Relaxed structures from a DFT study of F on O's site in amorphous In-Ga-Zn oxide (In:Ga:Zn = 2:1:1)

They can include metastable forms and reference structures, such as a clean host or a free molecule. Learned potentials proposed many of the starting structures, and made any amorphous part.

A periodic cell (FGa18In36O98Zn18, charge +1), relaxed in r2SCAN:
171
Lattice="12.999 0 0 0 12.999 0 0 0 12.999" pbc="T T T"
O 4.369 7.589 0.036
In 6.55 0.542 0.067
O 7.75 7.186 0.065
In 7.508 9.207 0.132
O 1.33 2.912 0.242
In 10.323 4.569 0.186
O 7.869 11.907 0.24
Zn 0.719 1.103 0.31
O 9.505 9.561 0.444
In 3.394 2.592 0.602
O 0.598 10.284 0.575
O 10.933 12.385 0.617
In 0.529 4.727 0.757
In 6.506 3.703 0.921
O 8.451 4.764 0.938
In 10.459 1.346 0.989
O 4.53 4.374 1.098
In 12.9 8.171 1.134
In 2.253 11.661 1.077
O 5.293 1.693 1.207
O 11.686 3.208 1.393
O 12.083 6.146 1.416
O 8.409 1.067 1.721
Ga 8.088 6.415 1.711
Zn 5.439 10.731 1.692
Zn 3.632 7.97 1.783
O 0.608 12.821 1.842
O 1.77 7.696 1.932
In 12.079 11.247 1.957
Ga 8.351 12.181 2.049
O 7.441 9.017 2.339
O 3.882 11.904 2.35
O 11.678 9.211 2.403
O 9.57 6.993 2.6
In 9.562 9.161 2.614
O 2.874 1.966 2.728
O 1.532 4.815 2.7
O 6.637 11.91 2.664
Zn 4.586 0.861 2.83
O 6.597 6.417 2.84
O 4.727 9.184 2.808
O 9.759 11.351 2.869
O 7.135 3.712 2.955
O 10.88 1.207 3.096
Ga 11.803 2.789 3.204
Zn 1.393 0.694 3.36
In 11.297 6.139 3.364
Ga 1.712 6.565 3.391
Ga 6.203 8.181 3.459
In 8.06 2.012 3.587
Ga 2.053 3.359 3.67
Zn 3.722 10.735 3.93
O 0.425 2.355 4.039
O 11.002 4.194 3.98
O 12.394 11.296 4.14
O 5.95 1.337 4.179
Ga 6.851 5.079 4.165
O 0.097 6.862 4.173
O 3.256 6.881 4.282
In 10.591 12.606 4.49
O 8.499 0.164 4.646
O 9.682 8.931 4.727
In 6.547 12.347 4.716
O 2.188 12.658 4.714
O 2.498 9.665 4.91
Zn 11.395 9.775 5.062
O 5.832 7.806 5.21
O 8.982 2.707 5.326
O 2.78 3.748 5.259
O 5.524 4.465 5.271
Zn 3.828 5.383 5.324
O 8.159 5.719 5.302
O 4.711 11.687 5.353
F 7.097 10.405 5.51
In 1.07 11.048 5.503
Zn 5.46 2.58 5.6
Zn 9.309 7.265 5.584
O 10.981 6.294 5.656
In 10.177 4.304 5.933
In 3.838 8.363 5.937
Zn 12.905 1.919 5.963
Ga 12.67 7.029 5.965
O 11.557 0.555 6.117
O 10.275 11.177 6.085
Ga 3.458 12.875 6.068
O 12.611 8.834 6.23
Zn 8.835 9.889 6.388
In 8.409 1.14 6.571
Zn 6.889 6.847 6.564
O 4.245 1.423 6.732
Zn 2.669 2.743 6.899
O 6.748 12.73 6.909
O 1.379 1.377 7.015
O 11.888 3.322 7.021
O 3.811 6.473 7.049
O 0.711 6.089 7.103
O 6.843 2.442 7.189
O 8.416 8.047 7.212
Ga 6.105 10.975 7.348
O 0.04 11.357 7.313
O 2.67 11.764 7.301
O 4.967 9.529 7.383
Ga 11.274 12.118 7.415
O 9.168 4.463 7.727
O 2.316 8.798 7.813
O 6.461 5.529 7.943
Zn 0.462 9.464 7.852
O 9.722 0.453 7.967
Ga 7.432 3.974 8.02
Zn 11.189 1.851 8.158
O 7.739 10.481 8.164
O 2.61 4.142 8.289
In 0.03 4.599 8.392
In 4.568 4.92 8.389
In 2.236 6.82 8.443
In 5.646 1.007 8.451
In 1.288 12.896 8.487
In 3.483 10.341 8.689
O 10.459 10.935 8.744
O 5.184 11.833 8.928
O 12.21 0.256 9.007
O 5.041 2.961 9.218
O 11.272 5.471 9.156
In 8.411 8.712 9.224
In 8.693 12.069 9.219
Ga 9.715 4.515 9.515
O 12.973 9.141 9.65
O 2.781 0.941 9.673
O 7.354 0.612 9.756
O 10.485 2.773 9.766
O 0.553 3.142 9.788
O 7.885 3.707 9.838
O 0.84 6.235 9.872
Zn 5.319 7.576 9.937
Ga 11.317 9.807 9.862
O 3.969 6.258 9.971
O 1.959 11.344 10.001
In 2.634 2.959 10.058
O 10.248 8.358 10.186
O 7.166 7.443 10.297
O 4.776 9.424 10.334
Ga 11.669 12.811 10.719
In 8.699 1.935 10.8
In 11.513 6.709 10.758
O 8.109 10.412 10.84
In 6.106 11.074 10.79
Zn 5.923 3.353 10.898
O 9.804 12.946 10.932
In 12.077 2.912 11.196
O 9.46 5.561 11.192
O 2.371 8.478 11.228
In 3.251 12.628 11.204
O 11.778 11.008 11.263
In 0.928 10.015 11.403
Ga 7.698 6.133 11.538
Ga 1.421 6.941 11.458
O 3.865 3.424 11.638
O 5.274 12.739 11.644
O 12.513 0.989 11.825
O 6.226 5.065 11.89
O 12.049 4.842 12.026
O 12.805 7.789 12.06
Ga 3.985 9.131 12.058
O 7.082 2.371 12.218
In 9.713 11.263 12.311
O 10.063 2.585 12.361
In 4.143 5.543 12.375
O 3.066 10.741 12.401
O 2.035 5.716 12.621
O 5.667 10.063 12.83
O 2.593 0.5 12.969

A periodic cell (FGa18In36O98Zn18, charge +1), relaxed in HSE06:
171
Lattice="12.999 0 0 0 12.999 0 0 0 12.999" pbc="T T T"
O 4.369 7.596 0
In 6.531 0.559 0.05
O 7.741 7.18 0.079
In 10.27 4.471 0.197
In 7.476 9.182 0.197
O 7.867 11.972 0.239
Zn 0.727 1.111 0.292
O 1.323 2.93 0.289
O 9.448 9.589 0.443
O 0.623 10.289 0.534
In 3.388 2.61 0.595
O 10.925 12.37 0.611
In 0.546 4.756 0.759
In 6.49 3.714 0.921
O 8.429 4.765 0.945
In 10.447 1.313 1.015
O 4.526 4.382 1.05
In 2.256 11.674 1.044
In 12.933 8.174 1.111
O 5.282 1.697 1.193
O 11.627 3.183 1.404
O 12.167 6.171 1.456
Ga 8.101 6.418 1.724
Zn 3.638 7.969 1.742
Zn 5.416 10.749 1.687
O 8.43 1.074 1.77
O 0.625 12.811 1.827
In 12.095 11.252 1.932
O 1.782 7.725 1.957
Ga 8.342 12.188 2.053
O 11.677 9.235 2.311
O 3.853 11.894 2.338
O 7.463 8.986 2.371
O 9.606 6.986 2.57
In 9.586 9.16 2.611
O 2.877 1.986 2.721
O 1.554 4.837 2.708
O 6.635 11.901 2.666
Zn 4.58 0.87 2.823
O 6.604 6.417 2.841
O 4.735 9.171 2.791
O 7.121 3.707 2.947
O 9.743 11.346 2.867
O 10.947 1.152 3.092
Ga 11.796 2.768 3.207
Zn 1.397 0.714 3.34
In 11.312 6.116 3.357
Ga 1.7 6.585 3.407
Ga 6.2 8.174 3.472
In 8.023 2.01 3.602
Ga 2.053 3.373 3.672
Zn 3.73 10.709 3.915
O 0.427 2.371 4.035
O 11.012 4.182 3.981
O 12.398 11.267 4.123
O 5.952 1.33 4.176
Ga 6.843 5.074 4.158
O 0.081 6.869 4.184
O 3.208 6.89 4.355
In 10.593 12.584 4.482
O 8.499 0.158 4.649
O 9.713 8.908 4.713
In 6.553 12.343 4.712
O 2.162 12.717 4.745
O 2.498 9.695 4.942
Zn 11.415 9.764 5.091
O 5.813 7.809 5.216
O 8.997 2.687 5.308
O 2.79 3.734 5.259
O 5.519 4.46 5.254
O 8.144 5.727 5.288
O 4.702 11.718 5.288
Zn 3.822 5.379 5.354
F 7.1 10.407 5.506
In 1.071 11.093 5.476
Zn 5.458 2.578 5.601
Zn 9.327 7.251 5.602
O 10.977 6.253 5.657
In 10.182 4.276 5.93
Zn 12.9 1.921 5.968
Ga 12.655 7 5.974
In 3.829 8.365 5.953
O 11.57 0.532 6.099
O 10.287 11.168 6.078
Ga 3.478 12.875 6.058
O 12.572 8.787 6.282
Zn 8.838 9.877 6.359
In 8.427 1.125 6.558
Zn 6.889 6.828 6.557
O 4.256 1.416 6.738
Zn 2.678 2.739 6.905
O 6.747 12.722 6.896
O 11.87 3.323 7.044
O 1.347 1.424 7.071
O 0.703 6.048 7.093
O 3.84 6.471 7.085
O 6.875 2.426 7.166
O 8.417 8.043 7.211
O 0.063 11.354 7.287
O 2.693 11.796 7.314
O 4.961 9.568 7.364
Ga 6.133 10.978 7.375
Ga 11.29 12.109 7.403
O 9.171 4.447 7.718
O 2.341 8.787 7.825
Zn 0.485 9.461 7.844
O 6.464 5.5 7.938
O 9.729 0.446 7.951
Ga 7.435 3.952 8.023
Zn 11.2 1.835 8.177
O 7.769 10.479 8.15
O 2.666 4.124 8.308
In 5.688 1.009 8.433
In 12.976 4.631 8.42
In 4.591 4.915 8.445
In 2.241 6.795 8.401
In 1.297 12.905 8.481
In 3.493 10.36 8.672
O 10.48 10.938 8.739
O 5.213 11.835 8.939
O 12.223 0.237 9.011
O 5.119 2.951 9.207
O 11.249 5.494 9.22
In 8.418 8.721 9.21
In 8.713 12.064 9.216
Ga 9.706 4.498 9.507
O 7.382 0.616 9.731
O 2.732 0.963 9.705
O 12.991 9.192 9.654
O 10.489 2.771 9.78
O 0.525 3.196 9.812
O 7.915 3.696 9.834
O 0.896 6.214 9.827
Ga 11.325 9.812 9.867
O 4.008 6.247 10.013
Zn 5.33 7.591 9.955
O 1.993 11.357 9.993
In 2.584 2.97 10.063
O 10.236 8.378 10.185
O 7.183 7.461 10.292
O 4.767 9.433 10.332
Ga 11.666 12.807 10.721
In 8.695 1.922 10.795
O 8.111 10.469 10.803
In 6.106 11.067 10.804
Zn 5.92 3.348 10.91
In 11.371 6.691 10.861
O 9.807 12.944 10.924
In 12.06 2.91 11.207
O 9.433 5.559 11.211
In 3.265 12.649 11.193
O 2.328 8.491 11.271
O 11.765 11.013 11.269
Ga 1.375 6.945 11.418
In 0.939 10.055 11.378
Ga 7.678 6.148 11.544
O 3.833 3.424 11.617
O 5.279 12.737 11.633
O 12.513 0.997 11.813
O 6.22 5.07 11.877
O 12.752 7.734 12.049
Ga 3.961 9.137 12.039
O 11.992 4.812 12.077
O 7.082 2.376 12.225
In 4.123 5.548 12.329
In 9.68 11.274 12.306
O 10.039 2.525 12.368
O 3.096 10.765 12.389
O 2.017 5.74 12.596
O 5.683 10.066 12.832
O 2.596 0.513 12.951

A periodic cell (Ga18In36O99Zn18), relaxed in r2SCAN:
171
Lattice="12.999 0 0 0 12.999 0 0 0 12.999" pbc="T T T"
O 7.729 7.223 0.018
O 4.352 7.577 0
In 7.603 9.267 0.056
In 6.643 0.523 0.163
Zn 0.806 1.103 0.164
In 10.31 4.597 0.184
O 1.381 2.914 0.281
O 7.982 11.867 0.267
O 9.631 9.51 0.458
O 0.642 10.293 0.515
In 3.449 2.571 0.605
O 10.978 12.376 0.622
In 0.546 4.723 0.755
In 6.522 3.706 0.922
O 8.421 4.804 0.883
In 2.322 11.7 0.946
In 10.517 1.347 0.956
O 4.553 4.382 1.099
In 12.945 8.184 1.117
O 5.353 1.713 1.254
O 11.686 3.24 1.371
O 12.153 6.168 1.442
Zn 5.473 10.746 1.617
O 8.467 1.062 1.718
Ga 8.065 6.461 1.664
Zn 3.674 7.986 1.746
O 0.68 12.846 1.739
O 1.812 7.724 1.942
In 12.176 11.261 1.925
Ga 8.421 12.161 2.056
O 7.502 9.041 2.337
O 3.889 11.902 2.284
O 11.781 9.234 2.446
O 9.614 6.968 2.475
In 9.635 9.13 2.566
O 6.647 11.984 2.567
O 2.937 1.981 2.732
O 1.58 4.828 2.692
O 6.618 6.462 2.843
O 4.765 9.195 2.785
Zn 4.645 0.824 2.854
O 9.801 11.326 2.895
O 7.196 3.741 2.951
O 10.942 1.208 3.066
Ga 11.82 2.816 3.179
Zn 1.423 0.726 3.257
In 11.289 6.153 3.367
Ga 1.719 6.576 3.385
Ga 6.259 8.243 3.481
In 8.064 2.008 3.583
Ga 2.096 3.372 3.665
Zn 3.736 10.682 3.831
O 0.445 2.392 4.005
O 10.968 4.196 3.952
O 12.485 11.354 4.093
O 6.022 1.314 4.208
Ga 6.877 5.111 4.153
O 0.098 6.845 4.176
O 3.223 6.901 4.337
In 10.645 12.618 4.467
O 8.543 0.16 4.64
O 9.881 8.784 4.646
In 6.616 12.253 4.663
O 2.107 12.854 4.764
O 2.486 9.72 4.884
Zn 11.572 9.736 4.905
O 4.67 11.797 5.123
O 5.533 4.47 5.223
O 5.802 7.814 5.208
O 8.957 2.699 5.345
O 2.788 3.766 5.271
Zn 3.847 5.4 5.347
O 8.159 5.776 5.31
O 7.179 10.416 5.502
In 1.128 11.164 5.511
Zn 5.474 2.589 5.584
O 11.008 6.245 5.694
Zn 9.375 7.252 5.734
Zn 12.929 1.918 5.908
In 10.182 4.271 5.931
In 3.798 8.386 5.932
Ga 12.691 7.005 5.972
Zn 8.913 9.879 6.008
O 10.389 11.122 5.996
Ga 3.507 12.915 5.991
O 11.586 0.552 6.112
O 12.617 8.8 6.234
In 8.331 1.109 6.553
Zn 6.877 6.878 6.55
O 4.231 1.459 6.713
Zn 2.668 2.759 6.911
O 11.872 3.317 6.992
O 6.672 12.675 7.002
O 1.283 1.517 7.146
O 0.746 6.08 7.106
O 3.827 6.492 7.073
Ga 6.326 10.768 7.101
O 6.82 2.434 7.194
O 8.392 8.202 7.194
O 2.667 11.832 7.225
O 4.918 9.643 7.316
O 0.047 11.359 7.31
Ga 11.271 12.079 7.378
O 9.147 4.515 7.712
O 2.35 8.821 7.796
Zn 0.493 9.471 7.814
O 9.703 0.406 7.89
O 6.445 5.523 7.9
Ga 7.422 3.974 8.004
Zn 11.185 1.819 8.1
O 2.595 4.164 8.315
In 0.049 4.573 8.354
In 4.564 4.916 8.407
In 5.592 0.975 8.459
In 2.249 6.845 8.462
In 1.281 12.927 8.485
In 3.499 10.428 8.653
O 7.345 10.537 8.668
O 10.361 10.87 8.687
O 12.166 0.231 8.979
O 5.036 2.955 9.218
O 11.292 5.426 9.152
In 8.691 12.111 9.205
In 8.429 8.748 9.252
O 4.811 12.07 9.291
Ga 9.704 4.514 9.496
O 12.979 9.15 9.611
O 2.667 1.004 9.719
O 10.445 2.743 9.716
O 7.339 0.617 9.755
O 0.521 3.186 9.822
O 7.873 3.708 9.82
Ga 11.319 9.805 9.814
O 0.831 6.26 9.874
Zn 5.344 7.564 9.927
O 1.931 11.368 9.937
O 3.976 6.254 9.981
In 2.591 2.997 10.098
O 10.29 8.328 10.141
O 7.197 7.376 10.214
O 4.82 9.407 10.28
In 11.568 6.701 10.723
In 6.183 11.056 10.694
Ga 11.655 12.831 10.699
In 8.672 1.941 10.801
Zn 5.917 3.34 10.902
O 9.788 12.938 10.918
O 8.175 10.262 11.054
In 3.45 12.623 11.057
In 12.004 2.946 11.165
O 9.465 5.547 11.174
O 2.404 8.476 11.178
O 11.777 11.021 11.206
In 0.979 10.035 11.339
Ga 7.704 6.127 11.519
Ga 1.446 6.956 11.458
O 3.877 3.434 11.641
O 12.444 1.027 11.828
O 5.406 12.614 11.833
O 6.231 5.061 11.871
O 12.043 4.862 12.036
O 12.83 7.8 12.05
Ga 4.04 9.137 12.01
O 7.085 2.361 12.228
O 10.052 2.606 12.348
O 3.093 10.746 12.285
In 9.793 11.223 12.315
In 4.154 5.539 12.37
O 2.04 5.711 12.607
O 2.678 0.521 12.836
O 5.686 9.994 12.823

A periodic cell (FGa18In36O98Zn18, charge -1), relaxed in r2SCAN:
171
Lattice="12.999 0 0 0 12.999 0 0 0 12.999" pbc="T T T"
In 6.564 0.583 0.112
O 7.785 7.175 0.062
O 4.359 7.563 0.132
O 2.623 0.485 0.173
O 1.297 2.874 0.156
In 10.342 4.6 0.184
In 7.504 9.187 0.196
O 7.852 11.899 0.204
Zn 0.74 1.027 0.313
O 9.507 9.564 0.458
In 3.369 2.577 0.607
O 0.456 10.264 0.558
O 10.874 12.405 0.624
In 0.505 4.701 0.664
O 8.457 4.749 0.936
In 10.421 1.366 0.995
In 6.489 3.705 0.957
O 4.508 4.379 1.131
In 12.843 8.179 1.099
O 5.313 1.751 1.24
O 11.991 6.099 1.349
O 11.674 3.181 1.389
In 2.176 11.428 1.451
O 8.354 1.047 1.698
Ga 8.102 6.397 1.712
O 1.705 7.566 1.745
Zn 5.382 10.783 1.709
In 12.012 11.23 1.944
O 0.535 12.829 1.877
Zn 3.667 7.737 1.968
Ga 8.342 12.152 2.011
O 7.472 8.962 2.356
O 3.981 11.984 2.413
O 11.658 9.166 2.454
O 1.387 4.718 2.624
O 9.553 6.985 2.642
In 9.561 9.155 2.64
O 2.87 2.006 2.744
O 6.68 11.847 2.693
Zn 4.579 0.841 2.822
O 6.609 6.381 2.838
O 4.765 9.16 2.812
O 9.724 11.346 2.865
O 7.173 3.69 2.975
O 10.697 1.302 3.138
Ga 11.768 2.803 3.208
Ga 1.658 6.47 3.221
Zn 1.43 0.717 3.306
In 11.305 6.136 3.342
O 1.867 10.444 3.424
Ga 6.224 8.152 3.465
In 8.092 1.978 3.6
Ga 2.001 3.362 3.674
O 3.365 6.735 3.784
O 0.378 2.358 4.045
O 10.95 4.209 3.965
Zn 3.711 10.489 3.964
O 0.133 6.813 4.141
O 12.171 11.382 4.079
O 5.941 1.327 4.194
Ga 6.884 5.06 4.178
In 10.502 12.651 4.509
O 8.431 0.138 4.7
In 6.46 12.312 4.718
O 9.649 8.953 4.755
O 1.994 0.013 4.97
Zn 11.368 9.791 5.084
O 2.724 3.866 5.232
Zn 3.861 5.485 5.172
O 5.943 7.746 5.225
In 0.955 11.193 5.153
O 5.523 4.476 5.263
O 8.218 5.682 5.303
O 4.581 11.639 5.289
O 8.953 2.692 5.365
Zn 5.46 2.587 5.601
O 11.008 6.315 5.637
Zn 9.331 7.267 5.583
F 7.04 10.404 5.57
In 10.161 4.309 5.932
Ga 12.7 7.047 5.929
Zn 12.957 1.896 5.97
In 4.053 8.512 6.043
O 11.565 0.58 6.109
O 12.694 8.865 6.142
O 10.28 11.193 6.106
Ga 3.461 12.882 6.088
Zn 8.828 9.905 6.389
In 8.342 1.131 6.606
Zn 6.974 6.809 6.596
O 4.213 1.467 6.736
Zn 2.669 2.817 6.848
O 3.792 6.51 6.915
O 6.643 12.735 6.905
O 11.875 3.348 6.993
O 0.72 6.11 7.082
O 0.151 11.43 7.127
O 6.8 2.441 7.22
O 8.456 8.037 7.234
O 1.278 1.631 7.295
Ga 11.351 12.129 7.385
Ga 6.182 10.995 7.497
O 2.82 11.871 7.472
O 5.128 9.492 7.632
O 9.148 4.456 7.732
Zn 0.573 9.601 7.744
O 2.402 8.89 7.829
O 9.721 0.48 7.953
O 6.473 5.527 7.954
Zn 11.196 1.857 8.114
Ga 7.416 3.958 8.053
O 7.865 10.515 8.148
O 2.598 4.201 8.289
In 4.547 4.982 8.316
In 0.074 4.577 8.361
In 2.236 6.884 8.385
In 5.585 1.022 8.509
In 1.368 12.965 8.542
O 10.544 10.988 8.738
In 3.529 10.396 8.826
O 12.247 0.222 8.976
O 5.274 11.844 9.033
O 11.289 5.446 9.107
O 5.024 3.018 9.215
In 8.438 8.722 9.238
In 8.748 12.099 9.239
Ga 9.735 4.504 9.505
O 0.07 9.261 9.567
O 7.372 0.641 9.742
O 2.858 0.939 9.814
O 10.504 2.76 9.755
O 0.588 3.197 9.834
O 0.815 6.317 9.826
O 3.953 6.373 9.841
Ga 11.38 9.806 9.815
O 7.889 3.716 9.858
Zn 5.302 7.697 9.885
In 2.669 2.979 10.05
O 10.309 8.357 10.12
O 1.987 11.386 10.126
O 7.151 7.484 10.297
O 4.744 9.484 10.474
In 11.55 6.686 10.697
Ga 11.684 12.78 10.686
In 8.702 1.95 10.807
O 8.143 10.433 10.818
Zn 5.904 3.378 10.915
In 6.131 11.09 10.915
O 9.825 12.966 10.932
In 12.1 2.867 11.199
O 9.458 5.581 11.159
O 2.37 8.504 11.297
O 11.745 10.987 11.266
Ga 1.426 6.959 11.431
In 0.92 10.036 11.449
In 3.214 12.616 11.423
Ga 7.69 6.15 11.513
O 3.889 3.443 11.657
O 5.267 12.752 11.73
O 12.557 0.936 11.789
O 6.212 5.099 11.886
O 12.041 4.822 11.975
O 12.786 7.785 12.017
O 7.081 2.397 12.222
Ga 3.953 9.129 12.204
In 9.713 11.249 12.292
O 10.072 2.598 12.352
In 4.142 5.553 12.421
O 2.025 5.648 12.506
O 3.024 10.712 12.642
O 5.68 10.053 12.894

A periodic cell (FGa18In36O98Zn18, charge -1), relaxed in HSE06:
171
Lattice="12.999 0 0 0 12.999 0 0 0 12.999" pbc="T T T"
In 6.513 0.614 0.109
O 2.689 0.684 0.069
O 1.249 2.943 0.051
O 7.743 7.197 0.073
O 4.351 7.592 0.115
In 10.26 4.504 0.203
O 7.827 11.992 0.211
Zn 0.798 1.042 0.278
In 7.412 9.179 0.309
In 3.356 2.672 0.542
O 9.395 9.612 0.461
In 0.496 4.75 0.647
O 0.467 10.25 0.553
O 10.872 12.393 0.591
In 6.458 3.75 0.949
In 10.407 1.328 1.034
O 4.485 4.435 1.005
O 8.419 4.765 0.962
In 12.863 8.174 1.077
O 5.318 1.824 1.224
O 11.613 3.184 1.4
O 12.065 6.134 1.387
In 2.18 11.322 1.538
Ga 8.108 6.43 1.722
O 8.374 1.047 1.765
O 1.715 7.613 1.773
Zn 5.297 10.797 1.794
O 0.615 12.799 1.831
In 12.011 11.246 1.904
Zn 3.703 7.659 1.965
Ga 8.314 12.153 2.031
O 3.952 12.085 2.295
O 7.501 8.888 2.421
O 11.645 9.198 2.352
O 1.356 4.723 2.615
O 9.601 6.974 2.611
In 9.585 9.154 2.631
O 2.853 2.085 2.684
O 6.687 11.778 2.735
Zn 4.532 0.885 2.773
O 6.613 6.363 2.836
O 4.777 9.116 2.829
O 9.719 11.34 2.838
O 7.113 3.682 2.965
O 10.874 1.187 3.093
Ga 11.773 2.779 3.21
Ga 1.644 6.474 3.208
Zn 1.464 0.761 3.259
In 11.327 6.092 3.341
Ga 6.221 8.114 3.517
O 1.897 10.463 3.503
In 7.952 1.95 3.609
Ga 1.993 3.394 3.683
O 3.376 6.618 3.717
O 0.392 2.375 4.045
O 10.975 4.186 3.98
O 12.169 11.345 4.043
O 5.898 1.288 4.185
Ga 6.883 5.056 4.175
O 0.131 6.819 4.151
Zn 3.648 10.14 4.232
In 10.501 12.624 4.481
O 8.411 0.086 4.666
O 9.69 8.939 4.738
In 6.428 12.272 4.734
O 2.009 0.09 4.961
Zn 11.403 9.783 5.121
In 0.931 11.327 5.129
O 2.745 3.837 5.243
Zn 3.876 5.464 5.186
O 9.032 2.596 5.253
O 5.545 4.46 5.266
O 8.275 5.637 5.26
O 6.015 7.638 5.259
O 4.549 11.64 5.254
Zn 5.46 2.572 5.599
O 11.018 6.257 5.646
Zn 9.377 7.252 5.568
F 6.975 10.332 5.632
In 10.089 4.273 5.913
Ga 12.695 7.008 5.938
Zn 12.939 1.923 5.979
O 11.602 0.539 6.06
In 4.133 8.453 6.129
O 10.289 11.189 6.093
Ga 3.474 12.877 6.075
O 12.646 8.804 6.22
Zn 8.841 9.881 6.353
In 8.426 1.082 6.546
Zn 7.065 6.708 6.618
O 4.239 1.442 6.761
Zn 2.691 2.819 6.891
O 6.693 12.651 6.897
O 11.833 3.357 7.02
O 3.807 6.469 6.951
O 6.881 2.346 7.1
O 0.734 6.066 7.074
O 0.165 11.411 7.088
O 8.512 8.005 7.224
O 1.268 1.653 7.3
Ga 11.37 12.132 7.367
Ga 6.228 10.916 7.54
O 2.824 11.898 7.486
O 9.079 4.272 7.718
Zn 0.596 9.588 7.746
O 5.229 9.334 7.841
O 9.766 0.467 7.93
O 2.42 8.887 7.943
O 6.522 5.477 7.975
O 7.933 10.484 8.131
Zn 11.214 1.867 8.168
Ga 7.301 3.81 8.161
In 5.692 0.989 8.423
O 2.74 4.138 8.366
In 12.929 4.669 8.382
In 4.603 5.022 8.421
In 2.257 6.863 8.377
In 1.387 0.008 8.546
O 10.584 11.001 8.735
In 3.522 10.437 8.842
O 12.277 0.211 8.981
O 5.305 11.82 9.005
O 5.434 3.092 9.088
O 11.18 5.527 9.144
In 8.464 8.718 9.208
In 8.78 12.093 9.22
Ga 9.69 4.47 9.47
Zn 5.304 7.932 9.604
O 0.096 9.339 9.597
O 7.42 0.643 9.693
O 2.805 1.014 9.837
O 10.523 2.765 9.798
O 0.473 3.272 9.812
O 0.85 6.29 9.774
O 4.019 6.489 9.839
Ga 11.399 9.827 9.836
O 7.967 3.705 9.925
In 2.483 3.016 10.124
O 10.289 8.412 10.142
O 2.016 11.447 10.142
O 7.118 7.569 10.255
O 4.676 9.579 10.527
Ga 11.687 12.78 10.689
In 8.705 1.924 10.822
In 11.327 6.673 10.827
O 8.135 10.532 10.779
Zn 5.915 3.39 10.936
In 6.128 11.095 10.947
O 9.835 12.97 10.917
O 9.396 5.633 11.183
In 12.079 2.866 11.253
O 11.736 11.002 11.287
Ga 1.335 6.986 11.385
O 2.293 8.53 11.381
In 3.232 12.669 11.423
O 3.886 3.512 11.53
Ga 7.63 6.239 11.485
In 0.938 10.115 11.453
O 5.279 12.784 11.68
O 12.573 0.94 11.776
O 6.198 5.143 11.846
O 11.939 4.81 12.018
O 12.69 7.723 12.006
O 7.081 2.403 12.231
Ga 3.907 9.159 12.218
In 4.129 5.637 12.295
In 9.65 11.271 12.286
O 10.044 2.534 12.383
O 1.999 5.693 12.46
O 2.995 10.765 12.663
O 5.657 10.097 12.936
